Relaxed structures from a DFT study of Be on In's site at the coherent twin boundary on (111) in InP (F-43m); a rotation twin

They can include metastable forms, forms that only their symmetry keeps from distorting, and reference structures, such as a clean host or a free molecule. Many lattices were held, and may come from another functional. Learned potentials proposed many of the starting structures, and made any amorphous part.

A periodic cell with the fault and no guest (InP), relaxed in r2SCAN:
{"group": "P6_3mc", "cell": {"a": 4.205, "c": 68.683}, "sites": [["In", "2a", 0, 0, 0.1498], ["In", "2a", 0, 0, 0.3499], ["In", "2a", 0, 0, 0.4999], ["In", "2b", "1/3", "2/3", 0.0499], ["In", "2b", "1/3", "2/3", 0.1998], ["In", "2b", "1/3", "2/3", 0.2999], ["In", "2b", "1/3", "2/3", 0.4499], ["In", "2b", "1/3", "2/3", 0.5998], ["In", "2b", "1/3", "2/3", 0.7499], ["In", "2b", "1/3", "2/3", 0.8999], ["P", "2a", 0, 0, 0.0374], ["P", "2a", 0, 0, 0.1873], ["P", "2a", 0, 0, 0.3874], ["P", "2b", "1/3", "2/3", 0.0873], ["P", "2b", "1/3", "2/3", 0.2373], ["P", "2b", "1/3", "2/3", 0.3374], ["P", "2b", "1/3", "2/3", 0.4874], ["P", "2b", "1/3", "2/3", 0.6373], ["P", "2b", "1/3", "2/3", 0.7874], ["P", "2b", "1/3", "2/3", 0.9374]]}

A periodic cell with the fault and a point defect at one site (1 Be, 119 In and 120 P atoms, charge -1), relaxed in r2SCAN:
240
Lattice="12.6145 -7.283 0 0 14.566 0 0 0 34.3467" pbc="T T T"
In 10.53 -3.651 0.045
In 6.313 -3.643 0.016
In 0.004 0.002 0.027
In 4.203 0.002 0.027
In 8.414 -0.003 0.016
In 2.103 3.638 0.027
In 6.292 3.632 0.045
In 10.509 3.641 0.016
In 0.002 7.287 0.017
In 4.204 7.287 0.016
In 8.408 7.28 0.016
In 2.104 10.943 0.045
P 10.55 -3.663 2.621
P 6.314 -3.645 2.585
P 0.008 0.005 2.592
P 4.199 0.004 2.592
P 8.416 -0.004 2.585
P 2.103 3.633 2.591
P 6.27 3.619 2.62
P 10.506 3.639 2.585
P 0.001 7.29 2.586
P 4.205 7.29 2.585
P 8.404 7.278 2.585
P 2.103 10.969 2.621
In 8.422 -4.856 3.449
In 6.303 -1.211 3.439
In 10.519 -1.223 3.449
In 8.4 2.427 3.449
In 2.103 6.063 3.439
In 6.302 6.06 3.449
In 10.518 6.073 3.439
In 0.006 9.721 3.449
In 4.201 9.72 3.449
In 2.103 -1.168 3.545
In 0.039 2.406 3.545
In 4.166 2.405 3.544
P 8.453 -4.875 6.019
P 6.306 -1.213 6.005
P 10.551 -1.24 6.019
P 8.367 2.408 6.019
P 6.268 6.041 6.019
P 2.102 6.068 6.005
P 10.514 6.07 6.005
P 0.005 9.76 6.019
P 4.201 9.758 6.019
P 2.103 -0.924 6.107
P 0.249 2.284 6.106
P 3.956 2.283 6.106
In 10.622 -6.054 6.841
In 8.415 -2.43 6.849
In 4.138 -2.34 6.841
In 6.198 1.228 6.842
In 0.043 4.753 6.841
In 4.162 4.753 6.842
In 8.406 4.853 6.849
In 2.103 8.502 6.849
In 0.068 12.228 6.842
Be 2.104 1.215 6.858
In 10.513 1.215 6.853
In 6.308 8.496 6.853
P 2.102 1.214 9.136
P 10.525 -6.065 9.43
P 4.195 -2.418 9.43
P 8.409 -2.427 9.435
P 6.294 1.218 9.43
P 10.512 1.215 9.437
P 0.003 4.842 9.43
P 4.2 4.841 9.43
P 8.41 4.856 9.435
P 2.102 8.496 9.435
P 6.307 8.496 9.437
P 0.01 12.149 9.43
In 2.103 -1.127 10.21
In 0.075 2.384 10.21
In 4.129 2.384 10.211
In 8.42 -4.859 10.274
In 6.3 -1.21 10.272
In 10.521 -1.221 10.274
In 8.398 2.424 10.275
In 2.102 6.062 10.272
In 6.297 6.061 10.274
In 10.519 6.074 10.271
In 0.002 9.723 10.275
In 4.203 9.722 10.274
P 2.102 -1.192 12.81
P 0.018 2.417 12.81
P 4.185 2.417 12.811
P 8.413 -4.858 12.857
P 6.306 -1.213 12.857
P 10.516 -1.215 12.857
P 8.406 2.425 12.857
P 2.102 6.068 12.857
P 6.303 6.068 12.857
P 10.513 6.07 12.857
P -0.001 9.716 12.857
P 4.206 9.715 12.857
In 10.532 -3.653 13.684
In 6.311 -3.64 13.71
In 0.006 0.004 13.7
In 4.197 0.004 13.701
In 8.41 -0.004 13.709
In 2.102 3.634 13.701
In 6.286 3.63 13.684
In 10.508 3.643 13.709
In 0.003 7.286 13.71
In 4.201 7.286 13.71
In 8.409 7.279 13.71
In 2.102 10.948 13.685
P 6.309 -3.641 16.293
P 10.52 -3.646 16.274
P 0.001 0.001 16.286
P 4.203 0.001 16.286
P 8.41 -0.001 16.293
P 2.102 3.64 16.286
P 6.299 3.637 16.274
P 10.51 3.642 16.293
P 0.001 7.285 16.293
P 4.204 7.285 16.293
P 8.409 7.281 16.293
P 2.102 10.934 16.274
In 10.513 -6.07 17.145
In 4.204 -2.426 17.146
In 8.418 -2.432 17.142
In 2.102 1.214 17.149
In 6.305 1.214 17.145
In 0.001 4.854 17.146
In 4.203 4.854 17.145
In 8.401 4.85 17.142
In 2.102 8.506 17.142
In 0 12.14 17.145
In 10.512 1.214 17.15
In 6.307 8.497 17.151
P 10.513 -6.069 19.728
P 4.204 -2.427 19.728
P 8.413 -2.43 19.725
P 2.102 1.214 19.731
P 6.306 1.214 19.728
P 10.512 1.214 19.732
P 0 4.854 19.728
P 4.204 4.855 19.728
P 8.406 4.853 19.725
P 2.102 8.501 19.725
P 6.307 8.497 19.732
P 0 12.139 19.728
In 8.41 -4.856 20.59
In 2.102 -1.214 20.591
In 6.309 -1.215 20.586
In 10.513 -1.215 20.59
In 0 2.427 20.591
In 4.204 2.428 20.591
In 8.408 2.427 20.59
In 2.102 6.072 20.586
In 6.306 6.068 20.59
In 10.51 6.068 20.586
In 0 9.711 20.59
In 4.204 9.712 20.591
P 8.41 -4.856 23.169
P 2.103 -1.213 23.171
P 6.308 -1.214 23.166
P 10.513 -1.214 23.169
P 0.001 2.427 23.17
P 4.204 2.427 23.171
P 8.409 2.427 23.169
P 2.103 6.07 23.166
P 6.307 6.069 23.169
P 10.511 6.068 23.166
P 0 9.711 23.169
P 4.205 9.711 23.169
In 6.308 -3.641 24.037
In 10.512 -3.642 24.037
In 4.206 -0.001 24.038
In 8.409 -0.001 24.037
In 2.102 3.643 24.038
In 6.307 3.641 24.037
In 10.512 3.642 24.037
In 0.001 7.283 24.037
In 4.204 7.283 24.037
In 8.41 7.282 24.037
In 12.613 7.282 24.038
In 2.102 10.924 24.037
P 6.308 -3.642 26.621
P 10.513 -3.642 26.619
P 4.207 -0.001 26.622
P 8.41 -0.001 26.621
P 2.103 3.643 26.622
P 6.307 3.641 26.62
P 10.512 3.641 26.621
P 0.001 7.283 26.621
P 4.205 7.283 26.621
P 8.41 7.282 26.621
P 12.613 7.281 26.622
P 2.103 10.924 26.62
In 8.411 -4.856 27.484
In 2.103 -1.214 27.485
In 6.309 -1.215 27.49
In 10.513 -1.215 27.484
In 0.001 2.427 27.485
In 4.205 2.427 27.485
In 8.41 2.427 27.484
In 2.103 6.07 27.49
In 6.307 6.068 27.484
In 10.511 6.068 27.49
In 0.001 9.711 27.484
In 4.205 9.711 27.484
P 8.412 -4.856 30.058
P 2.103 -1.215 30.059
P 6.312 -1.217 30.065
P 10.514 -1.215 30.058
P 0 2.427 30.059
P 4.206 2.427 30.059
P 8.409 2.427 30.058
P 2.103 6.073 30.065
P 6.307 6.067 30.058
P 10.509 6.066 30.065
P 0.001 9.712 30.058
P 4.205 9.712 30.058
In 10.513 -6.07 30.929
In 4.205 -2.428 30.929
In 8.416 -2.431 30.934
In 2.103 1.214 30.925
In 6.308 1.213 30.929
In 10.513 1.213 30.921
In 0.001 4.854 30.929
In 4.205 4.854 30.929
In 8.405 4.852 30.934
In 2.103 8.503 30.934
In 6.308 8.496 30.921
In 0.001 12.138 30.929
P 4.208 -2.426 33.502
P 8.425 -2.437 33.508
P 2.103 1.213 33.495
P 6.307 1.211 33.502
P 10.513 1.214 33.492
P 8.396 4.847 33.508
P 0.003 4.856 33.501
P 4.203 4.855 33.501
P 2.103 8.514 33.508
P 6.308 8.496 33.492
P 10.513 8.494 33.501
P 0 12.14 33.502

A periodic cell with the fault and a point defect at one site (1 Be, 119 In and 120 P atoms, charge -1), relaxed in r2SCAN:
240
Lattice="12.6145 -7.283 0 0 14.566 0 0 0 34.3467" pbc="T T T"
In 6.308 -3.638 0.02
In 10.515 -3.644 0.019
In 0 0 0.014
In 4.205 -0.003 0.008
In 8.409 0 0.014
In 2.1 3.643 0.008
In 6.31 3.643 0.008
In 10.509 3.639 0.019
In 0.003 7.282 0.02
In 4.205 7.282 0.013
In 8.406 7.282 0.019
In 2.102 10.928 0.019
P 12.613 -7.284 2.586
P 6.308 -3.632 2.593
P 10.519 -3.648 2.593
P 4.204 -0.003 2.578
P 8.41 -0.001 2.586
P 2.1 3.643 2.578
P 6.309 3.643 2.578
P 10.504 3.635 2.593
P 0.009 7.279 2.593
P 4.204 7.284 2.586
P 8.4 7.279 2.593
P 2.101 10.934 2.593
In 4.205 2.428 3.434
In 8.41 -4.856 3.454
In 2.103 -1.201 3.469
In 6.306 -1.201 3.469
In 10.514 -1.215 3.45
In 0.011 2.422 3.469
In 8.398 2.422 3.469
In 2.113 6.062 3.469
In 6.296 6.062 3.469
In 10.509 6.068 3.45
In 0 9.711 3.454
In 4.205 9.713 3.45
P 8.41 -4.855 6.025
P 2.105 -1.184 6.04
P 6.304 -1.183 6.04
P 10.513 -1.215 6.018
P 0.027 2.415 6.04
P 4.204 2.427 5.987
P 8.381 2.415 6.041
P 2.127 6.051 6.04
P 6.282 6.051 6.04
P 10.51 6.068 6.018
P 0 9.711 6.025
P 4.205 9.712 6.018
In 10.522 -6.067 6.885
In 4.205 -2.422 6.885
In 8.402 -2.42 6.885
In 10.501 1.217 6.885
In 0.004 4.853 6.885
In 8.405 4.853 6.885
In 2.105 8.486 6.885
In 6.304 8.486 6.885
In 0.007 12.146 6.885
In 2.147 1.239 6.977
In 6.262 1.24 6.977
In 4.205 4.803 6.977
P 10.554 -6.053 9.461
P 4.205 -2.423 9.459
P 8.374 -2.4 9.462
P 10.469 1.23 9.462
P 2.352 1.358 9.548
P 6.056 1.358 9.548
P 4.205 4.566 9.548
P 0.004 4.853 9.459
P 8.406 4.853 9.458
P 2.109 8.452 9.461
P 6.3 8.452 9.462
P 0.035 12.166 9.461
In 8.409 -4.856 10.288
In 10.51 -1.213 10.292
In 2.138 -1.109 10.279
In 6.271 -1.109 10.279
In 0.109 2.406 10.28
Be 4.204 2.427 10.298
In 8.3 2.406 10.279
In 2.175 5.985 10.279
In 6.234 5.985 10.279
In 10.514 6.07 10.292
In -0.001 9.71 10.288
In 4.204 9.708 10.292
P 4.205 2.427 12.558
P 8.41 -4.856 12.865
P 2.11 -1.204 12.861
P 6.3 -1.204 12.861
P 10.509 -1.213 12.87
P 0.013 2.429 12.861
P 8.397 2.429 12.861
P 2.108 6.057 12.861
P 6.302 6.057 12.861
P 10.514 6.07 12.87
P 0 9.711 12.865
P 4.205 9.707 12.87
In 4.204 0.087 13.637
In 2.178 3.597 13.637
In 6.232 3.598 13.637
In 6.306 -3.63 13.705
In 10.524 -3.646 13.706
In 0.007 0.004 13.713
In 8.401 0.004 13.712
In 10.5 3.636 13.706
In 0.009 7.276 13.705
In 4.205 7.273 13.712
In 8.4 7.275 13.706
In 2.104 10.936 13.706
P 4.205 0.021 16.239
P 2.121 3.631 16.239
P 6.29 3.631 16.24
P 6.309 -3.637 16.289
P 10.515 -3.644 16.29
P 0.002 0.001 16.296
P 8.408 0.001 16.296
P 10.51 3.639 16.29
P 0.004 7.282 16.289
P 4.205 7.281 16.296
P 8.406 7.282 16.29
P 2.102 10.928 16.29
In 4.205 -2.404 17.116
In 8.413 -2.427 17.145
In 2.112 1.219 17.134
In 6.298 1.219 17.134
In 10.514 1.21 17.144
In 0.022 4.843 17.116
In 4.205 4.845 17.134
In 8.389 4.843 17.117
In 12.611 4.856 17.145
In 2.105 8.499 17.145
In 6.305 8.5 17.144
In 10.511 8.494 17.145
P 10.511 -6.07 19.728
P 4.205 -2.419 19.707
P 8.412 -2.428 19.728
P 2.105 1.215 19.719
P 6.306 1.215 19.719
P 10.514 1.213 19.728
P 0.008 4.851 19.707
P 4.205 4.853 19.719
P 8.403 4.851 19.707
P 2.103 8.498 19.728
P 6.307 8.498 19.728
P -0.001 12.137 19.728
In 8.41 -4.855 20.585
In 2.104 -1.212 20.578
In 6.306 -1.212 20.578
In 10.52 -1.218 20.575
In 0.003 2.428 20.578
In 4.206 2.428 20.582
In 8.408 2.428 20.578
In 2.104 6.067 20.578
In 6.307 6.067 20.578
In 10.505 6.065 20.575
In 0 9.71 20.585
In 4.205 9.719 20.575
P 8.41 -4.855 23.166
P 2.104 -1.214 23.16
P 6.307 -1.213 23.16
P 10.515 -1.215 23.158
P 0.001 2.428 23.16
P 4.205 2.428 23.163
P 8.41 2.428 23.16
P 2.103 6.068 23.16
P 6.308 6.069 23.16
P 10.51 6.067 23.158
P 0 9.711 23.166
P 4.205 9.714 23.158
In 6.307 -3.641 24.027
In 10.513 -3.642 24.027
In 4.205 0 24.028
In 8.411 -0.001 24.022
In 2.103 3.641 24.027
In 6.308 3.641 24.027
In 10.511 3.641 24.027
In 0.001 7.282 24.027
In 4.205 7.285 24.022
In 8.409 7.282 24.027
In 2.103 10.925 24.027
In -0.001 14.565 24.022
P 6.307 -3.642 26.613
P 10.512 -3.641 26.613
P 0 0 26.609
P 4.205 -0.001 26.614
P 8.41 0 26.61
P 2.102 3.642 26.614
P 6.308 3.642 26.613
P 10.512 3.642 26.613
P 0 7.283 26.613
P 4.205 7.283 26.61
P 8.41 7.283 26.613
P 2.103 10.924 26.613
In 8.41 -4.855 27.475
In 2.102 -1.214 27.474
In 6.308 -1.214 27.475
In 10.512 -1.213 27.475
In 0 2.427 27.474
In 4.205 2.428 27.474
In 8.411 2.427 27.475
In 2.103 6.07 27.475
In 6.307 6.07 27.474
In 10.513 6.07 27.474
In 0 9.711 27.475
In 4.205 9.71 27.475
P 8.41 -4.855 30.052
P 2.101 -1.215 30.051
P 6.308 -1.215 30.051
P 10.511 -1.213 30.051
P -0.001 2.427 30.051
P 4.205 2.428 30.05
P 8.411 2.427 30.051
P 2.102 6.07 30.051
P 6.307 6.07 30.051
P 10.513 6.07 30.051
P 0 9.71 30.052
P 4.205 9.709 30.051
In 10.511 -6.069 30.919
In 8.41 -2.428 30.92
In 2.102 1.214 30.916
In 6.308 1.213 30.916
In 10.513 1.214 30.919
In -0.001 4.856 30.915
In 4.205 4.856 30.916
In 8.411 4.856 30.915
In 2.102 8.498 30.92
In 6.308 8.497 30.919
In 0 12.137 30.919
In 4.205 12.137 30.915
P 8.412 -2.429 33.495
P 12.612 -2.426 33.49
P 2.102 1.213 33.49
P 6.307 1.213 33.49
P 10.514 1.212 33.495
P 4.204 4.855 33.49
P 8.412 4.856 33.489
P 12.612 4.854 33.495
P 2.102 8.499 33.495
P 6.307 8.499 33.495
P 10.51 8.495 33.495
P 4.205 12.135 33.49

A periodic cell with the fault and a point defect at one site (1 Be, 119 In and 120 P atoms, charge -1), relaxed in r2SCAN:
240
Lattice="12.6145 -7.283 0 0 14.566 0 0 0 34.3467" pbc="T T T"
In 6.304 -3.631 0.015
In 10.524 -3.641 0.015
In 0.007 0.005 0.009
In 8.405 0.005 0.009
In 10.503 3.642 0.015
In 0.007 7.275 0.015
In 4.206 7.277 0.009
In 8.405 7.275 0.015
In 2.108 10.936 0.015
In 4.206 0.048 0.113
In 2.144 3.619 0.113
In 6.268 3.619 0.113
P 10.554 -3.659 2.585
P 6.303 -3.596 2.585
P 0.004 0.003 2.577
P 8.405 0.003 2.577
P 10.471 3.623 2.585
P 0.038 7.258 2.586
P 4.205 7.278 2.577
P 8.372 7.257 2.585
P 2.107 10.971 2.585
P 4.205 0.289 2.676
P 2.353 3.498 2.677
P 6.057 3.498 2.677
In 8.41 -4.855 3.416
In 10.515 -1.214 3.411
In 2.174 -1.129 3.405
In 6.236 -1.129 3.405
In 0.109 2.448 3.405
Be 4.205 2.428 3.428
In 8.301 2.448 3.405
In 2.14 5.966 3.405
In 6.27 5.966 3.405
In 10.51 6.068 3.411
In 0.001 9.712 3.416
In 4.205 9.714 3.411
P 4.205 2.428 5.69
P 8.41 -4.855 5.994
P 2.106 -1.202 5.986
P 6.304 -1.202 5.985
P 10.513 -1.215 5.989
P 0.012 2.425 5.986
P 8.398 2.425 5.985
P 2.11 6.06 5.985
P 6.299 6.061 5.986
P 10.51 6.068 5.989
P 0 9.711 5.994
P 4.204 9.713 5.989
In 10.523 -6.067 6.836
In 4.205 -2.42 6.836
In 8.402 -2.419 6.836
In 10.501 1.216 6.836
In 2.177 1.257 6.768
In 6.233 1.257 6.768
In 4.205 4.77 6.768
In 0.007 4.852 6.836
In 8.402 4.851 6.835
In 2.106 8.486 6.836
In 6.303 8.487 6.836
In 0.007 12.147 6.836
P 10.515 -6.068 9.426
P 8.406 -2.426 9.426
P 12.612 -2.428 9.425
P 2.12 1.224 9.378
P 6.288 1.223 9.378
P 10.507 1.215 9.426
P 4.204 4.833 9.378
P 8.411 4.855 9.425
P 2.102 8.492 9.426
P 6.306 8.492 9.426
P 0.002 12.14 9.426
P 4.204 12.135 9.425
In 2.106 -1.197 10.258
In 6.302 -1.198 10.258
In 10.51 -1.214 10.277
In 0.017 2.422 10.258
In 4.204 2.427 10.283
In 8.391 2.422 10.258
In 2.114 6.055 10.258
In 6.293 6.055 10.258
In 10.512 6.069 10.277
In -0.001 9.709 10.276
In 4.204 9.708 10.277
In 8.409 9.71 10.276
P 2.102 -1.209 12.846
P 6.306 -1.21 12.846
P 0.004 2.424 12.846
P 8.403 2.423 12.846
P 2.106 6.065 12.846
P 6.301 6.065 12.846
P 10.511 -1.216 12.859
P 4.204 2.426 12.863
P 10.51 6.067 12.859
P -0.001 9.709 12.858
P 4.204 9.709 12.859
P 8.409 9.709 12.858
In 6.306 -3.637 13.709
In 10.516 -3.646 13.709
In 0 -0.001 13.713
In 4.204 -0.003 13.715
In 8.407 -0.001 13.713
In 2.1 3.641 13.715
In 6.307 3.641 13.714
In 10.505 3.637 13.709
In 0.004 7.279 13.709
In 4.203 7.28 13.713
In 8.403 7.278 13.709
In 2.101 10.929 13.709
P 6.306 -3.641 16.293
P 10.513 -3.644 16.292
P 4.204 -0.002 16.297
P 8.409 -0.001 16.295
P 2.101 3.64 16.297
P 6.307 3.64 16.296
P 10.509 3.639 16.292
P 0.001 7.281 16.293
P 4.204 7.282 16.295
P 8.407 7.281 16.292
P 2.102 10.925 16.292
P -0.001 14.565 16.295
In 8.41 -2.43 17.154
In 2.101 1.212 17.157
In 6.306 1.213 17.157
In 10.513 1.212 17.155
In -0.001 4.854 17.158
In 4.204 4.854 17.157
In 8.409 4.854 17.158
In 12.612 4.853 17.154
In 2.101 8.497 17.155
In 6.307 8.497 17.155
In 10.51 8.495 17.154
In 4.204 12.137 17.158
P 10.511 -6.07 19.735
P 4.205 -2.428 19.738
P 8.41 -2.429 19.735
P 2.102 1.213 19.737
P 6.307 1.213 19.737
P 10.512 1.213 19.735
P 0 4.855 19.738
P 4.205 4.855 19.737
P 8.41 4.855 19.738
P 2.102 8.497 19.735
P 6.307 8.497 19.735
P -0.001 12.137 19.735
In 8.41 -4.856 20.6
In 2.101 -1.215 20.601
In 6.308 -1.214 20.6
In 10.511 -1.214 20.6
In -0.001 2.426 20.601
In 4.204 2.427 20.601
In 8.41 2.426 20.6
In 2.103 6.069 20.6
In 6.307 6.069 20.6
In 10.512 6.069 20.6
In 0 9.71 20.6
In 4.205 9.709 20.6
P 8.411 -4.855 23.177
P 2.102 -1.213 23.177
P 6.309 -1.213 23.177
P 10.512 -1.214 23.176
P 0.001 2.426 23.177
P 4.205 2.428 23.177
P 8.411 2.426 23.177
P 2.104 6.07 23.177
P 6.307 6.07 23.177
P 10.513 6.069 23.177
P 0.001 9.711 23.177
P 4.205 9.71 23.176
In 6.307 -3.641 24.046
In 10.513 -3.641 24.047
In 4.205 -0.001 24.047
In 2.102 3.642 24.047
In 6.308 3.642 24.046
In 10.512 3.642 24.047
In 0.001 7.282 24.046
In 8.41 7.282 24.047
In 2.104 10.925 24.047
In -0.001 -0.001 24.052
In 8.411 -0.001 24.052
In 4.205 7.284 24.052
P 6.308 -3.639 26.627
P 10.515 -3.641 26.627
P 4.206 0.001 26.627
P 8.415 -0.001 26.634
P 2.104 3.642 26.627
P 6.309 3.643 26.627
P 10.512 3.642 26.627
P 0.003 7.283 26.627
P 4.206 7.288 26.634
P 8.41 7.283 26.627
P 12.612 7.282 26.634
P 2.104 10.926 26.627
In 8.411 -4.854 27.49
In 2.105 -1.213 27.497
In 6.308 -1.212 27.496
In 10.519 -1.216 27.501
In 0.002 2.429 27.497
In 4.207 2.429 27.492
In 8.411 2.429 27.497
In 2.104 6.07 27.497
In 6.309 6.07 27.497
In 10.508 6.067 27.502
In 0.002 9.712 27.49
In 4.207 9.718 27.501
P 8.411 -4.854 30.06
P 2.103 -1.21 30.068
P 6.31 -1.211 30.068
P 10.528 -1.221 30.075
P 0.003 2.427 30.068
P 4.206 2.429 30.062
P 8.41 2.427 30.068
P 2.106 6.071 30.068
P 6.306 6.071 30.068
P 10.499 6.062 30.075
P 0.002 9.712 30.06
P 4.206 9.729 30.075
In 8.415 -2.426 30.929
In 2.107 1.217 30.94
In 6.306 1.217 30.94
In 10.516 1.212 30.929
In 4.206 4.853 30.94
In 12.612 4.857 30.929
In 2.106 8.502 30.929
In 6.307 8.502 30.929
In 10.512 8.495 30.929
In 4.207 -2.407 30.959
In 0.018 4.847 30.959
In 8.395 4.847 30.959
P 4.206 -2.382 33.534
P 8.417 -2.429 33.498
P 2.11 1.219 33.505
P 6.301 1.219 33.505
P 10.518 1.21 33.498
P 0.04 4.834 33.535
P 4.206 4.849 33.505
P 8.372 4.834 33.535
P 12.609 4.855 33.498
P 2.105 8.505 33.498
P 6.307 8.505 33.498
P 10.508 8.494 33.498

A periodic cell with the fault and a point defect at one site (1 Be, 119 In and 120 P atoms, charge -1), relaxed in r2SCAN:
240
Lattice="12.6145 -7.283 0 0 14.566 0 0 0 34.3467" pbc="T T T"
In 6.307 -3.641 0.005
In 10.512 -3.641 0.004
In 0 0 0.002
In 4.205 0 0.004
In 8.409 0 0.012
In 2.103 3.642 0.004
In 6.307 3.642 0.005
In 10.512 3.641 0.004
In 0 7.283 0.005
In 4.205 7.283 0.012
In 8.409 7.283 0.004
In 2.102 10.924 0.004
P 6.307 -3.642 2.58
P 10.511 -3.641 2.578
P -0.001 0 2.576
P 4.205 0 2.578
P 8.409 0 2.589
P 2.102 3.642 2.578
P 6.306 3.641 2.58
P 10.511 3.641 2.578
P -0.001 7.283 2.58
P 4.204 7.283 2.589
P 8.409 7.283 2.578
P 2.102 10.924 2.578
In 8.41 -4.856 3.447
In 2.102 -1.214 3.443
In 0 2.427 3.444
In 4.204 2.427 3.447
In 10.512 6.069 3.443
In 0 9.712 3.447
In 6.304 -1.215 3.452
In 10.515 -1.216 3.452
In 8.41 2.431 3.452
In 2.099 6.067 3.452
In 6.31 6.068 3.452
In 4.204 9.714 3.452
P 8.412 -4.857 6.018
P 2.098 -1.212 6.013
P 6.298 -1.216 6.025
P 10.518 -1.221 6.025
P -0.001 2.423 6.013
P 4.202 2.426 6.018
P 8.412 2.437 6.025
P 2.095 6.062 6.025
P 6.316 6.067 6.025
P 10.515 6.071 6.013
P -0.001 9.713 6.018
P 4.201 9.719 6.025
In 10.515 -6.072 6.895
In 4.189 -2.419 6.914
In 8.406 -2.427 6.887
In 2.098 1.211 6.895
In 6.309 1.216 6.887
In 10.513 1.211 6.887
In -0.001 4.837 6.914
In 4.208 4.856 6.887
In 8.425 4.864 6.914
In 2.101 8.494 6.887
In 6.305 8.499 6.887
In 0 12.142 6.895
P 10.518 -6.073 9.466
P 4.165 -2.406 9.496
P 8.402 -2.427 9.462
P 2.096 1.21 9.466
P 6.311 1.219 9.462
P 10.514 1.207 9.462
P -0.001 4.81 9.496
P 4.21 4.856 9.462
P 8.447 4.877 9.495
P 2.1 8.49 9.462
P 6.302 8.502 9.462
P -0.001 12.145 9.466
In 8.416 -4.86 10.319
In 6.296 -1.214 10.323
In 10.516 -1.224 10.323
In 4.198 2.424 10.319
In 8.415 2.436 10.322
In 2.096 6.059 10.323
In 6.317 6.069 10.322
In -0.001 9.718 10.319
In 4.198 9.719 10.323
In 2.061 -1.191 10.419
In -0.001 2.381 10.419
In 10.551 6.091 10.419
P 8.414 -4.858 12.886
P 10.516 -1.259 12.893
P 6.266 -1.196 12.893
P 4.2 2.425 12.887
P 8.445 2.454 12.892
P 2.097 6.024 12.893
P 6.347 6.087 12.892
P 0 9.716 12.886
P 4.168 9.737 12.892
P 1.854 -1.071 12.982
P 0 2.139 12.983
P 10.76 6.212 12.982
In 10.584 -3.726 13.712
In 6.304 -3.641 13.721
In 4.096 -0.021 13.713
In 8.409 0 13.723
In 2.029 3.557 13.713
In 6.309 3.643 13.721
In 10.547 3.745 13.712
In -0.001 7.28 13.721
In 4.204 7.282 13.722
In 8.517 7.261 13.712
In 2.066 11.028 13.713
Be 0.001 14.563 13.729
P 0 -0.001 15.991
P 10.517 -3.654 16.294
P 6.305 -3.641 16.301
P 4.193 0.001 16.294
P 8.41 -0.001 16.3
P 2.098 3.629 16.294
P 6.309 3.642 16.301
P 10.519 3.651 16.294
P 0 7.28 16.301
P 4.205 7.283 16.3
P 8.422 7.284 16.294
P 2.095 10.934 16.294
In 10.588 -6.114 17.07
In 4.198 -2.424 17.145
In 8.419 -2.436 17.14
In 2.026 1.169 17.07
In 6.296 1.21 17.14
In 10.514 1.225 17.14
In 0 4.846 17.145
In 4.196 4.847 17.14
In 8.416 4.859 17.145
In 2.1 8.508 17.14
In 6.318 8.492 17.14
In 0 12.225 17.07
P 10.53 -6.08 19.672
P 4.204 -2.427 19.728
P 8.414 -2.429 19.724
P 2.085 1.203 19.672
P 6.305 1.211 19.724
P 10.511 1.217 19.724
P 0 4.853 19.728
P 4.201 4.854 19.724
P 8.412 4.856 19.728
P 2.103 8.501 19.724
P 6.31 8.494 19.724
P 0 12.159 19.672
In 8.431 -4.868 20.551
In 2.093 -1.209 20.566
In 6.309 -1.218 20.578
In 10.515 -1.211 20.578
In 0 2.416 20.566
In 4.184 2.415 20.551
In 8.406 2.428 20.578
In 2.1 6.071 20.577
In 6.306 6.065 20.577
In 10.521 6.074 20.566
In 0 9.735 20.551
In 4.208 9.711 20.577
P 8.417 -4.859 23.14
P 4.198 2.424 23.141
P 0 9.719 23.14
P 2.101 -1.213 23.151
P 6.309 -1.214 23.16
P 10.513 -1.213 23.16
P 0.001 2.425 23.151
P 8.409 2.427 23.16
P 2.103 6.07 23.16
P 6.307 6.069 23.16
P 10.515 6.07 23.15
P 4.206 9.71 23.16
In 6.315 -3.646 24.012
In 10.514 -3.644 24.015
In 0 0 24.018
In 4.203 0 24.015
In 8.41 0 24.022
In 2.101 3.639 24.015
In 6.3 3.637 24.012
In 10.513 3.644 24.015
In 0 7.291 24.012
In 4.205 7.283 24.022
In 8.412 7.283 24.015
In 2.101 10.927 24.015
P 6.31 -3.643 26.602
P 10.513 -3.642 26.604
P 0 0 26.606
P 4.205 0 26.604
P 8.41 0 26.609
P 2.103 3.641 26.604
P 6.305 3.64 26.602
P 10.513 3.642 26.604
P 0 7.286 26.602
P 4.205 7.283 26.609
P 8.41 7.283 26.604
P 2.102 10.925 26.604
In 8.411 -4.855 27.467
In 2.103 -1.214 27.465
In 6.307 -1.215 27.464
In 10.514 -1.213 27.464
In 0.001 2.428 27.465
In 4.205 2.428 27.467
In 8.409 2.429 27.463
In 2.101 6.07 27.463
In 6.308 6.068 27.463
In 10.512 6.069 27.465
In 0 9.712 27.467
In 4.206 9.712 27.463
P 8.409 -4.855 30.046
P 2.103 -1.214 30.044
P 6.307 -1.214 30.043
P 10.513 -1.214 30.043
P 0 2.428 30.044
P 4.205 2.428 30.046
P 8.41 2.428 30.043
P 2.102 6.069 30.043
P 6.308 6.069 30.043
P 10.512 6.069 30.044
P 0 9.71 30.046
P 4.205 9.711 30.043
In 10.512 -6.069 30.907
In 4.205 -2.427 30.908
In 8.41 -2.426 30.908
In 2.103 1.214 30.907
In 6.308 1.214 30.908
In 10.511 1.213 30.908
In 0 4.856 30.908
In 4.205 4.857 30.908
In 8.41 4.856 30.908
In 2.104 8.496 30.908
In 6.306 8.497 30.908
In 0 12.138 30.907
P 10.511 -6.069 33.484
P 4.205 -2.428 33.485
P 8.409 -2.426 33.486
P 2.103 1.214 33.484
P 6.308 1.214 33.486
P 10.511 1.213 33.486
P 0 4.855 33.485
P 4.205 4.857 33.486
P 8.409 4.855 33.485
P 2.103 8.496 33.486
P 6.305 8.497 33.486
P 0 12.138 33.484
